Relaxed structures from a DFT study of In at the coincidence interface of Cu(111) with N-terminated WC-type TaN(0001)

They can include metastable forms and reference structures, such as a clean host or a free molecule. Learned potentials proposed many of the starting structures, and made any amorphous part.

A periodic cell (Cu107In), relaxed in r2SCAN:
108
Lattice="10.727 0 0 0 10.727 0 0 0 10.727" pbc="T T T"
Cu 0.006 0 0
Cu 3.568 0 0
In 7.151 0 0
Cu 1.787 1.792 0
Cu 5.302 1.849 0
Cu 9 1.849 0
Cu 0.018 3.595 0
Cu 3.556 3.595 0
Cu 7.151 3.583 0
Cu 1.787 5.363 0
Cu 5.359 5.363 0
Cu 8.943 5.363 0
Cu 0.018 7.132 0
Cu 3.556 7.132 0
Cu 7.15 7.144 0
Cu 1.788 8.935 0
Cu 5.301 8.877 0
Cu 9 8.877 0
Cu 1.788 0 1.792
Cu 5.301 0 1.85
Cu 9.001 0 1.85
Cu 0.016 1.799 1.8
Cu 3.559 1.799 1.8
Cu 7.151 1.849 1.85
Cu 1.787 3.582 1.795
Cu 5.352 3.592 1.799
Cu 8.951 3.593 1.8
Cu 0.006 5.363 1.794
Cu 3.569 5.363 1.794
Cu 7.151 5.363 1.792
Cu 1.788 7.144 1.795
Cu 5.351 7.135 1.8
Cu 8.95 7.134 1.799
Cu 0.016 8.927 1.8
Cu 3.559 8.927 1.8
Cu 7.151 8.877 1.849
Cu 0.019 0 3.595
Cu 3.556 0 3.595
Cu 7.151 -0.001 3.583
Cu 1.788 1.795 3.583
Cu 5.351 1.799 3.592
Cu 8.951 1.799 3.593
Cu 0.006 3.582 3.582
Cu 3.569 3.582 3.582
Cu 7.151 3.595 3.595
Cu 1.787 5.363 3.58
Cu 5.356 5.363 3.583
Cu 8.945 5.364 3.583
Cu 0.006 7.145 3.582
Cu 3.569 7.144 3.582
Cu 7.151 7.132 3.595
Cu 1.788 8.932 3.583
Cu 5.351 8.927 3.593
Cu 8.95 8.927 3.592
Cu 1.787 0 5.364
Cu 5.359 0 5.363
Cu 8.942 -0.001 5.364
Cu 0.006 1.795 5.364
Cu 3.568 1.795 5.364
Cu 7.151 1.791 5.364
Cu 1.787 3.58 5.364
Cu 5.356 3.582 5.364
Cu 8.945 3.582 5.364
Cu 0.004 5.363 5.364
Cu 3.57 5.363 5.364
Cu 7.151 5.363 5.364
Cu 1.787 7.146 5.363
Cu 5.356 7.144 5.364
Cu 8.945 7.144 5.363
Cu 0.006 8.932 5.364
Cu 3.568 8.932 5.363
Cu 7.15 8.935 5.364
Cu 0.018 0 7.132
Cu 3.556 0 7.132
Cu 7.151 0 7.144
Cu 1.787 1.795 7.144
Cu 5.351 1.799 7.135
Cu 8.95 1.799 7.135
Cu 0.006 3.582 7.145
Cu 3.568 3.582 7.145
Cu 7.151 3.594 7.133
Cu 1.787 5.363 7.147
Cu 5.356 5.363 7.144
Cu 8.945 5.363 7.144
Cu 0.006 7.144 7.145
Cu 3.568 7.144 7.145
Cu 7.151 7.132 7.132
Cu 1.787 8.932 7.144
Cu 5.351 8.927 7.134
Cu 8.95 8.927 7.135
Cu 1.787 0 8.935
Cu 5.301 0 8.877
Cu 9 0 8.877
Cu 0.016 1.799 8.927
Cu 3.558 1.799 8.927
Cu 7.151 1.849 8.878
Cu 1.787 3.582 8.932
Cu 5.352 3.592 8.928
Cu 8.95 3.592 8.928
Cu 0.006 5.363 8.933
Cu 3.568 5.363 8.933
Cu 7.151 5.363 8.935
Cu 1.787 7.144 8.932
Cu 5.351 7.134 8.928
Cu 8.95 7.134 8.928
Cu 0.016 8.927 8.927
Cu 3.558 8.927 8.927
Cu 7.15 8.877 8.877

A periodic cell (Cu108In), relaxed in r2SCAN:
109
Lattice="10.727 0 0 0 10.727 0 0 0 10.727" pbc="T T T"
Cu 0.068 7.183 0.07
Cu 3.504 7.183 0.069
In 1.787 0.075 1.786
Cu 5.437 0.12 1.787
Cu 8.864 0.119 1.787
Cu 7.149 1.834 1.787
Cu 3.646 1.91 1.786
Cu 10.655 1.909 1.787
Cu 1.787 3.643 1.787
Cu 5.467 3.572 1.786
Cu 8.832 3.569 1.786
Cu 3.837 5.258 1.785
Cu 10.456 5.256 1.785
Cu 7.151 5.407 1.786
Cu 1.781 6.113 1.788
Cu 5.402 7.184 1.786
Cu 8.897 7.185 1.786
Cu 1.79 8.209 1.785
Cu 7.149 8.996 1.786
Cu 3.872 9.083 1.788
Cu 10.432 9.081 1.787
Cu 0.069 7.183 3.504
Cu 3.503 7.182 3.502
Cu 7.151 0.051 3.605
Cu 5.396 1.848 3.611
Cu 8.904 1.848 3.611
Cu 1.786 1.909 3.646
Cu 3.619 3.611 3.62
Cu 7.15 3.63 3.612
Cu 10.681 3.612 3.62
Cu 5.398 5.417 3.614
Cu 8.901 5.416 3.616
Cu 7.151 7.197 3.586
Cu 5.407 8.979 3.622
Cu 8.895 8.979 3.622
Cu 3.655 0.08 3.655
Cu 10.646 0.078 3.656
Cu 1.787 5.258 3.841
Cu 1.786 9.082 3.869
Cu 5.395 0.047 5.395
Cu 8.905 0.047 5.395
Cu 1.786 0.119 5.437
Cu 3.611 1.847 5.397
Cu 7.15 1.843 5.387
Cu 10.689 1.847 5.397
Cu 5.386 3.635 5.386
Cu 8.914 3.635 5.387
Cu 3.616 5.417 5.4
Cu 7.149 5.428 5.382
Cu 10.684 5.417 5.399
Cu 1.786 7.184 5.402
Cu 5.355 7.196 5.355
Cu 8.944 7.196 5.356
Cu 3.621 8.979 5.405
Cu 7.151 8.97 5.385
Cu 10.678 8.979 5.407
Cu 1.786 3.571 5.468
Cu 7.15 0.041 7.149
Cu 3.604 0.051 7.149
Cu 10.695 0.052 7.15
Cu 1.787 1.833 7.15
Cu 5.386 1.843 7.15
Cu 3.612 3.63 7.15
Cu 5.383 5.428 7.15
Cu 3.586 7.198 7.15
Cu 7.15 7.198 7.15
Cu 1.786 8.997 7.15
Cu 5.385 8.97 7.149
Cu 8.915 8.971 7.15
Cu 8.913 1.842 7.15
Cu 7.15 3.639 7.15
Cu 10.687 3.63 7.15
Cu 1.786 5.408 7.15
Cu 8.917 5.428 7.15
Cu 10.714 7.198 7.15
Cu 1.786 3.57 8.832
Cu 5.394 0.047 8.904
Cu 8.905 0.047 8.905
Cu 1.787 0.12 8.863
Cu 3.611 1.847 8.903
Cu 7.149 1.841 8.913
Cu 10.69 1.847 8.903
Cu 5.387 3.635 8.913
Cu 8.913 3.634 8.913
Cu 3.616 5.417 8.9
Cu 7.15 5.428 8.917
Cu 10.684 5.416 8.901
Cu 1.786 7.185 8.898
Cu 5.356 7.197 8.944
Cu 8.944 7.197 8.945
Cu 3.621 8.979 8.894
Cu 7.15 8.971 8.915
Cu 10.677 8.979 8.893
Cu 1.785 9.082 10.429
Cu 1.787 5.257 10.459
Cu 3.654 0.077 10.645
Cu 10.645 0.079 10.645
Cu 7.149 0.051 10.695
Cu 5.395 1.847 10.688
Cu 8.903 1.847 10.689
Cu 1.787 1.909 10.655
Cu 3.62 3.611 10.679
Cu 7.149 3.629 10.687
Cu 10.681 3.609 10.68
Cu 5.398 5.417 10.684
Cu 8.9 5.416 10.683
Cu 7.15 7.198 10.713
Cu 5.406 8.979 10.678
Cu 8.894 8.979 10.679

A periodic cell (Cu83InN36Ta27), relaxed in r2SCAN with the first 30 atoms held:
147
Lattice="7.5849 4.3791 0 -7.5849 4.3791 0 0 0 23.9352" pbc="T T T"
Ta 0.839 1.458 19.832
Ta -1.682 2.921 19.832
Ta 3.375 2.921 19.832
Ta -4.218 4.385 19.832
Ta 0.839 4.386 19.832
Ta 5.896 4.386 19.832
Ta -1.69 5.837 19.832
Ta 3.367 5.837 19.832
Ta 0.846 7.3 19.832
N -3.373 2.922 20.979
N 1.684 2.921 20.979
N -0.844 7.301 20.979
N -0.844 1.462 21.097
N -5.901 4.381 21.088
N -0.844 4.381 21.088
N 4.212 4.381 21.088
N -3.372 5.841 21.097
N 1.684 5.841 21.097
Cu 0.449 0.778 22.65
Cu -0.899 2.923 22.65
Cu 4.158 2.923 22.65
Cu -4.611 5.063 22.65
Cu 0.446 5.063 22.65
Cu 5.502 5.063 22.65
Cu -2.079 5.157 22.65
Cu 2.977 5.157 22.65
Cu 1.63 7.302 22.65
Cu -3.373 2.922 22.855
Cu 1.684 2.921 22.855
Cu -0.844 7.301 22.855
Cu -2.103 2.173 0.832
Cu 0.396 2.202 0.831
Cu 2.955 2.173 0.829
Cu -5.901 4.385 0.764
Cu -3.357 4.402 0.827
Cu -0.845 4.386 0.767
Cu 1.699 4.402 0.831
Cu 4.212 4.385 0.766
Cu 6.756 4.403 0.831
Cu -2.129 6.581 0.832
Cu 0.426 6.553 0.832
Cu 2.925 6.579 0.832
Cu -0.845 1.474 2.89
Cu 1.681 1.465 2.861
Cu -4.638 3.665 2.861
Cu -2.103 3.662 2.863
Cu 0.416 3.668 2.868
Cu 2.956 3.659 2.862
Cu 5.477 3.667 2.868
Cu -0.845 5.846 2.87
Cu 1.684 5.849 2.89
Cu 4.21 5.841 2.868
Cu -3.371 5.851 2.881
Cu 0.43 8.042 2.863
Cu 0.422 0.749 4.923
Cu -3.371 2.933 4.921
Cu -0.85 2.944 4.927
Cu 1.684 2.935 4.919
Cu 4.219 2.936 4.918
Cu -4.635 5.125 4.912
Cu -2.106 5.128 4.921
Cu 0.422 5.127 4.936
Cu 2.949 5.114 4.925
Cu 5.48 5.128 4.934
Cu -0.831 7.321 4.927
Cu 1.689 7.315 4.923
Cu -2.108 2.216 6.998
Cu 0.4 2.22 6.969
Cu 2.96 2.213 6.963
Cu -5.895 4.402 6.957
Cu -3.371 4.406 6.967
Cu -0.849 4.412 6.979
Cu 1.68 4.396 6.995
Cu 4.221 4.389 6.971
Cu 6.752 4.416 6.998
Cu -2.085 6.598 6.966
Cu 0.442 6.596 7.001
Cu 2.949 6.558 6.968
Cu 1.652 1.511 8.96
Cu -4.642 3.598 8.961
Cu -2.109 3.707 9.047
Cu 0.38 3.681 9.038
Cu 2.956 3.689 9.038
Cu 5.485 3.682 9.035
Cu 4.23 5.819 9.032
Cu -3.31 5.906 9.005
Cu -0.806 5.867 9.044
Cu -0.863 1.504 9.105
Cu 1.687 5.841 9.106
Cu 0.44 8.085 9.054
Cu -3.355 2.874 10.967
Cu 1.651 2.973 10.967
Cu -0.852 7.338 10.984
Cu 4.202 3.016 11.15
In -4.627 5.091 11.075
Cu 0.347 0.809 11.169
Cu -0.908 2.954 11.185
Cu 0.446 5.072 11.182
Cu 5.487 5.105 11.184
Cu -2.009 5.204 11.17
Cu 2.956 5.165 11.184
Cu 1.573 7.246 11.182
N -0.845 1.463 12.763
N -5.909 4.37 12.785
N -0.845 4.382 12.753
N 4.213 4.382 12.755
N -3.361 5.84 12.791
N 1.684 5.841 12.761
N -3.384 2.942 12.86
N 1.694 2.905 12.856
N -0.842 7.295 12.866
Ta 0.837 1.459 14.027
Ta -1.683 2.922 14.014
Ta 3.376 2.924 14.025
Ta 0.843 4.378 14.012
Ta 5.897 4.383 14.013
Ta -1.685 5.835 14.027
Ta 3.369 5.838 14.013
Ta 0.845 7.296 14.028
Ta -4.213 4.377 14.062
N -0.845 1.462 15.507
N -3.37 2.918 15.515
N 1.685 2.92 15.512
N -5.903 4.378 15.517
N -0.842 4.379 15.505
N 4.213 4.382 15.506
N -3.369 5.842 15.518
N 1.685 5.838 15.506
N -0.843 7.299 15.514
Ta 0.841 1.461 16.928
Ta -1.686 2.92 16.925
Ta 3.37 2.922 16.927
Ta -4.215 4.38 16.934
Ta 0.842 4.38 16.924
Ta 5.898 4.38 16.925
Ta -1.685 5.84 16.928
Ta 3.37 5.84 16.925
Ta 0.841 7.299 16.929
N -0.844 1.462 18.345
N -3.371 2.92 18.34
N 1.684 2.921 18.339
N -5.902 4.381 18.347
N -0.843 4.38 18.344
N 4.213 4.381 18.344
N -3.372 5.842 18.348
N 1.685 5.84 18.345
N -0.844 7.301 18.34

A periodic cell (Cu83InN36Ta27), relaxed in r2SCAN with the first 30 atoms held:
147
Lattice="7.5849 4.3791 0 -7.5849 4.3791 0 0 0 23.9352" pbc="T T T"
Ta 0.839 1.458 19.832
Ta -1.682 2.921 19.832
Ta 3.375 2.921 19.832
Ta -4.218 4.385 19.832
Ta 0.839 4.386 19.832
Ta 5.896 4.386 19.832
Ta -1.69 5.837 19.832
Ta 3.367 5.837 19.832
Ta 0.846 7.3 19.832
N -3.373 2.922 20.979
N 1.684 2.921 20.979
N -0.844 7.301 20.979
N -0.844 1.462 21.097
N -5.901 4.381 21.088
N -0.844 4.381 21.088
N 4.212 4.381 21.088
N -3.372 5.841 21.097
N 1.684 5.841 21.097
Cu 0.449 0.778 22.65
Cu -0.899 2.923 22.65
Cu 4.158 2.923 22.65
Cu -4.611 5.063 22.65
Cu 0.446 5.063 22.65
Cu 5.502 5.063 22.65
Cu -2.079 5.157 22.65
Cu 2.977 5.157 22.65
Cu 1.63 7.302 22.65
Cu -3.373 2.922 22.855
Cu 1.684 2.921 22.855
Cu -0.844 7.301 22.855
Cu -2.102 2.169 0.828
Cu 0.398 2.197 0.829
Cu 2.956 2.171 0.832
Cu -5.901 4.381 0.765
Cu -3.358 4.398 0.832
Cu -0.845 4.38 0.765
Cu 1.702 4.398 0.832
Cu 4.213 4.381 0.765
Cu 6.757 4.397 0.828
Cu 0.426 6.547 0.832
Cu -2.13 6.574 0.833
Cu 2.925 6.577 0.833
Cu -0.842 1.464 2.879
Cu 1.684 1.458 2.863
Cu -4.642 3.661 2.869
Cu -2.102 3.653 2.862
Cu 0.422 3.657 2.863
Cu 2.963 3.656 2.867
Cu 5.478 3.656 2.864
Cu -3.37 5.843 2.894
Cu -0.845 5.829 2.868
Cu 1.686 5.843 2.893
Cu 4.212 5.837 2.863
Cu 0.428 8.03 2.863
Cu 0.424 0.733 4.914
Cu -3.382 2.931 4.917
Cu -0.839 2.925 4.914
Cu 1.704 2.931 4.917
Cu 4.226 2.926 4.934
Cu -4.638 5.12 4.934
Cu -2.108 5.105 4.934
Cu 0.427 5.105 4.933
Cu 2.958 5.119 4.933
Cu 5.48 5.113 4.915
Cu -0.839 7.285 4.917
Cu 1.681 7.305 4.933
Cu -2.134 2.216 6.941
Cu 0.46 2.211 6.94
Cu 6.744 4.345 6.941
Cu 2.974 2.204 6.997
Cu -5.899 4.387 6.982
Cu -3.385 4.396 6.997
Cu -0.84 4.378 6.982
Cu 1.703 4.396 6.994
Cu 4.223 4.386 6.982
Cu -2.105 6.551 6.998
Cu 0.43 6.556 6.995
Cu 2.936 6.578 6.996
Cu 1.778 1.444 9.059
In -0.837 1.465 9.124
Cu -4.641 3.644 9.059
Cu 5.424 3.589 9.06
Cu -2.127 3.739 9.06
Cu 0.443 3.72 9.052
Cu 2.953 3.67 9.058
Cu -3.365 5.844 9.122
Cu -0.822 5.838 9.059
Cu 1.691 5.845 9.124
Cu 4.156 5.824 9.053
Cu 0.476 7.989 9.053
Cu -3.36 2.913 10.991
Cu 1.677 2.923 10.99
Cu -0.833 7.314 10.991
Cu 4.146 2.912 11.194
Cu -4.585 5.057 11.195
Cu 0.454 5.086 11.195
Cu -2.077 5.181 11.195
Cu 2.963 5.151 11.195
Cu 1.652 7.292 11.196
Cu 0.489 0.767 11.269
Cu -0.899 2.962 11.27
Cu 5.479 5.042 11.27
N -0.843 1.464 12.777
N -5.893 4.38 12.765
N -0.843 4.391 12.765
N 4.207 4.38 12.764
N -3.372 5.843 12.763
N 1.685 5.843 12.763
N -3.37 2.921 12.87
N 1.683 2.922 12.87
N -0.843 7.305 12.87
Ta 0.842 1.459 14.031
Ta -1.682 2.924 14.03
Ta 3.375 2.922 14.02
Ta -4.214 4.386 14.02
Ta 0.841 4.385 14.021
Ta 5.897 4.384 14.03
Ta -1.689 5.839 14.02
Ta 3.368 5.838 14.02
Ta 0.847 7.302 14.02
N -0.843 1.463 15.513
N -3.371 2.922 15.514
N 1.685 2.922 15.514
N -5.899 4.381 15.509
N -0.843 4.383 15.509
N 4.213 4.381 15.509
N -3.372 5.842 15.509
N 1.685 5.842 15.508
N -0.843 7.302 15.514
Ta 0.843 1.462 16.929
Ta -1.686 2.922 16.929
Ta 3.37 2.922 16.927
Ta -4.214 4.382 16.927
Ta 0.842 4.382 16.927
Ta 5.899 4.381 16.929
Ta -1.686 5.842 16.927
Ta 3.371 5.842 16.927
Ta 0.842 7.301 16.927
N -0.844 1.462 18.347
N -3.373 2.922 18.34
N 1.685 2.922 18.34
N -5.9 4.381 18.345
N -0.843 4.382 18.345
N 4.212 4.382 18.345
N -3.372 5.841 18.345
N 1.685 5.841 18.345
N -0.844 7.301 18.34

A periodic cell (Cu83InN36Ta27), relaxed in r2SCAN with the first 30 atoms held:
147
Lattice="7.5849 4.3791 0 -7.5849 4.3791 0 0 0 23.9352" pbc="T T T"
Ta 0.839 1.458 19.832
Ta -1.682 2.921 19.832
Ta 3.375 2.921 19.832
Ta -4.218 4.385 19.832
Ta 0.839 4.386 19.832
Ta 5.896 4.386 19.832
Ta -1.69 5.837 19.832
Ta 3.367 5.837 19.832
Ta 0.846 7.3 19.832
N -3.373 2.922 20.979
N 1.684 2.921 20.979
N -0.844 7.301 20.979
N -0.844 1.462 21.097
N -5.901 4.381 21.088
N -0.844 4.381 21.088
N 4.212 4.381 21.088
N -3.372 5.841 21.097
N 1.684 5.841 21.097
Cu 0.449 0.778 22.65
Cu -0.899 2.923 22.65
Cu 4.158 2.923 22.65
Cu -4.611 5.063 22.65
Cu 0.446 5.063 22.65
Cu 5.502 5.063 22.65
Cu -2.079 5.157 22.65
Cu 2.977 5.157 22.65
Cu 1.63 7.302 22.65
Cu -3.373 2.922 22.855
Cu 1.684 2.921 22.855
Cu -0.844 7.301 22.855
Cu -2.103 2.17 0.83
Cu 0.394 2.195 0.827
Cu 2.951 2.17 0.83
Cu -5.904 4.378 0.768
Cu -3.361 4.399 0.832
Cu -0.848 4.381 0.763
Cu 1.699 4.399 0.827
Cu 4.211 4.381 0.768
Cu 6.754 4.395 0.833
Cu 0.425 6.546 0.829
Cu -2.135 6.577 0.833
Cu 2.926 6.577 0.834
Cu -0.846 1.461 2.885
Cu 1.676 1.453 2.862
Cu -4.641 3.657 2.875
Cu -2.106 3.655 2.861
Cu 0.415 3.657 2.854
Cu 2.953 3.656 2.862
Cu 5.472 3.657 2.875
Cu -3.383 5.847 2.89
Cu -0.853 5.835 2.861
Cu 1.684 5.843 2.885
Cu 4.215 5.839 2.869
Cu 0.424 8.023 2.867
Cu 0.415 0.711 4.914
Cu -3.368 2.929 4.938
Cu -0.848 2.924 4.91
Cu 1.681 2.922 4.91
Cu 4.202 2.932 4.936
Cu -4.651 5.117 4.935
Cu -2.129 5.122 4.914
Cu 0.416 5.114 4.909
Cu 2.962 5.123 4.916
Cu 5.483 5.114 4.938
Cu -0.85 7.291 4.936
Cu 1.686 7.294 4.937
Cu 0.414 2.137 6.93
Cu -0.89 4.408 6.917
Cu 1.719 4.411 6.931
Cu -2.098 2.197 7.004
Cu 2.94 2.201 7.006
Cu -5.906 4.367 6.983
Cu -3.399 4.403 6.995
Cu 4.222 4.393 6.985
Cu 6.734 4.369 7.001
Cu -2.136 6.576 6.995
Cu 0.426 6.565 7.001
Cu 2.956 6.575 7.005
Cu -2.192 3.683 9.05
Cu -0.875 5.901 9.044
Cu -0.886 1.395 9.133
Cu 1.731 1.39 9.07
Cu -4.659 3.648 9.062
In 0.387 3.649 9.054
Cu 5.455 3.648 9.063
Cu 3.018 3.68 9.069
Cu 4.225 5.83 9.059
Cu -3.379 5.851 9.127
Cu 1.714 5.904 9.138
Cu 0.425 8.053 9.059
Cu -3.385 2.909 10.996
Cu 1.761 2.889 11.031
Cu -0.831 7.311 10.995
Cu 0.448 0.786 11.2
Cu 4.198 2.906 11.204
Cu -4.583 5.058 11.204
Cu 5.496 5.052 11.204
Cu -2.064 5.151 11.186
Cu 2.979 5.153 11.2
Cu 1.639 7.321 11.204
Cu -0.936 2.898 11.253
Cu 0.466 5.096 11.264
N -0.841 1.461 12.769
N -5.898 4.383 12.758
N -0.841 4.384 12.762
N 4.216 4.383 12.758
N -3.37 5.84 12.765
N 1.689 5.843 12.772
N -3.369 2.92 12.872
N 1.684 2.923 12.889
N -0.841 7.303 12.872
Ta 0.841 1.457 14.025
Ta -1.68 2.923 14.027
Ta 3.379 2.924 14.024
Ta -4.214 4.386 14.019
Ta 0.841 4.385 14.033
Ta 5.898 4.385 14.022
Ta -1.687 5.838 14.021
Ta 3.371 5.837 14.021
Ta 0.849 7.302 14.021
N -0.843 1.462 15.51
N -3.37 2.922 15.514
N 1.686 2.922 15.518
N -5.899 4.382 15.508
N -0.843 4.382 15.51
N 4.214 4.381 15.509
N -3.37 5.842 15.509
N 1.686 5.842 15.511
N -0.842 7.301 15.514
Ta 0.843 1.462 16.928
Ta -1.686 2.922 16.928
Ta 3.371 2.922 16.928
Ta -4.214 4.381 16.926
Ta 0.843 4.382 16.93
Ta 5.899 4.381 16.927
Ta -1.685 5.842 16.927
Ta 3.371 5.842 16.927
Ta 0.842 7.301 16.927
N -0.843 1.462 18.346
N -3.372 2.922 18.339
N 1.685 2.922 18.34
N -5.9 4.381 18.345
N -0.844 4.382 18.345
N 4.213 4.382 18.345
N -3.372 5.841 18.346
N 1.685 5.842 18.346
N -0.843 7.301 18.339

A periodic cell (Cu83InN36Ta27), relaxed in r2SCAN with the first 30 atoms held:
147
Lattice="7.5849 4.3791 0 -7.5849 4.3791 0 0 0 23.9352" pbc="T T T"
Ta 0.839 1.458 19.832
Ta -1.682 2.921 19.832
Ta 3.375 2.921 19.832
Ta -4.218 4.385 19.832
Ta 0.839 4.386 19.832
Ta 5.896 4.386 19.832
Ta -1.69 5.837 19.832
Ta 3.367 5.837 19.832
Ta 0.846 7.3 19.832
N -3.373 2.922 20.979
N 1.684 2.921 20.979
N -0.844 7.301 20.979
N -0.844 1.462 21.097
N -5.901 4.381 21.088
N -0.844 4.381 21.088
N 4.212 4.381 21.088
N -3.372 5.841 21.097
N 1.684 5.841 21.097
Cu 0.449 0.778 22.65
Cu -0.899 2.923 22.65
Cu 4.158 2.923 22.65
Cu -4.611 5.063 22.65
Cu 0.446 5.063 22.65
Cu 5.502 5.063 22.65
Cu -2.079 5.157 22.65
Cu 2.977 5.157 22.65
Cu 1.63 7.302 22.65
Cu -3.373 2.922 22.855
Cu 1.684 2.921 22.855
Cu -0.844 7.301 22.855
Cu -2.102 2.169 0.831
Cu 0.397 2.196 0.827
Cu 2.955 2.168 0.827
Cu -5.901 4.378 0.766
Cu -3.358 4.397 0.831
Cu -0.846 4.381 0.766
Cu 1.699 4.397 0.827
Cu 4.213 4.381 0.765
Cu 6.757 4.397 0.831
Cu 0.425 6.547 0.831
Cu -2.131 6.576 0.832
Cu 2.926 6.575 0.832
Cu -0.841 1.464 2.884
Cu 1.682 1.453 2.858
Cu -4.638 3.652 2.869
Cu -2.104 3.653 2.868
Cu 0.417 3.657 2.858
Cu 2.957 3.652 2.857
Cu 5.478 3.658 2.868
Cu -3.374 5.842 2.883
Cu -0.85 5.835 2.868
Cu 1.684 5.839 2.883
Cu 4.213 5.835 2.868
Cu 0.428 8.027 2.867
Cu 0.425 0.729 4.917
Cu -3.369 2.92 4.939
Cu -0.841 2.927 4.918
Cu 1.688 2.921 4.906
Cu 4.217 2.927 4.917
Cu -4.637 5.108 4.918
Cu -2.119 5.117 4.926
Cu 0.418 5.11 4.917
Cu 2.954 5.109 4.918
Cu 5.491 5.119 4.925
Cu -0.841 7.3 4.936
Cu 1.688 7.287 4.925
Cu -5.897 4.347 6.943
Cu -0.87 4.399 6.944
Cu 4.247 4.399 6.943
Cu -2.085 2.204 6.999
Cu 0.423 2.187 6.963
Cu 2.958 2.193 6.961
Cu -3.389 4.391 6.999
Cu 1.684 4.386 6.961
Cu 6.758 4.391 6.997
Cu 2.953 6.549 7
Cu -2.12 6.577 6.998
Cu 0.426 6.555 6.996
Cu 1.705 1.357 8.935
Cu 0.329 3.692 8.936
Cu 3.037 3.718 8.935
Cu -4.651 3.612 9.045
Cu -2.127 3.691 9.044
Cu 5.492 3.662 9.043
Cu -0.851 5.844 9.043
Cu 4.264 5.843 9.044
Cu 0.43 8.019 9.042
Cu -0.822 1.47 9.114
Cu 1.688 5.826 9.114
Cu -3.38 5.853 9.115
In 1.69 2.92 10.888
Cu -3.367 2.921 10.982
Cu -0.839 7.3 10.984
Cu 0.412 0.696 11.183
Cu -0.952 2.927 11.183
Cu 4.255 2.928 11.185
Cu -4.578 5.01 11.185
Cu 0.403 5.139 11.185
Cu 5.516 5.075 11.182
Cu -2.088 5.157 11.181
Cu 3.015 5.205 11.181
Cu 1.641 7.29 11.182
N -0.835 1.467 12.76
N -5.899 4.391 12.755
N -0.838 4.38 12.754
N 4.207 4.38 12.755
N -3.38 5.849 12.761
N 1.683 5.833 12.76
N -3.372 2.924 12.862
N 1.685 2.923 12.941
N -0.843 7.303 12.866
Ta 0.836 1.45 14.044
Ta -1.68 2.923 14.015
Ta 3.385 2.923 14.045
Ta -4.216 4.386 14.016
Ta 0.835 4.394 14.045
Ta 5.897 4.386 14.015
Ta -1.689 5.838 14.015
Ta 3.368 5.838 14.016
Ta 0.848 7.302 14.014
N -0.845 1.461 15.51
N -3.371 2.922 15.509
N 1.685 2.922 15.531
N -5.9 4.379 15.509
N -0.846 4.383 15.509
N 4.215 4.383 15.509
N -3.37 5.841 15.51
N 1.685 5.844 15.51
N -0.843 7.301 15.512
Ta 0.842 1.462 16.932
Ta -1.687 2.922 16.926
Ta 3.371 2.922 16.932
Ta -4.214 4.381 16.926
Ta 0.842 4.382 16.932
Ta 5.899 4.381 16.926
Ta -1.686 5.842 16.926
Ta 3.371 5.843 16.926
Ta 0.842 7.301 16.926
N -0.845 1.463 18.346
N -3.372 2.922 18.338
N 1.685 2.922 18.343
N -5.9 4.381 18.345
N -0.845 4.382 18.345
N 4.213 4.383 18.345
N -3.372 5.84 18.346
N 1.685 5.842 18.346
N -0.844 7.301 18.338
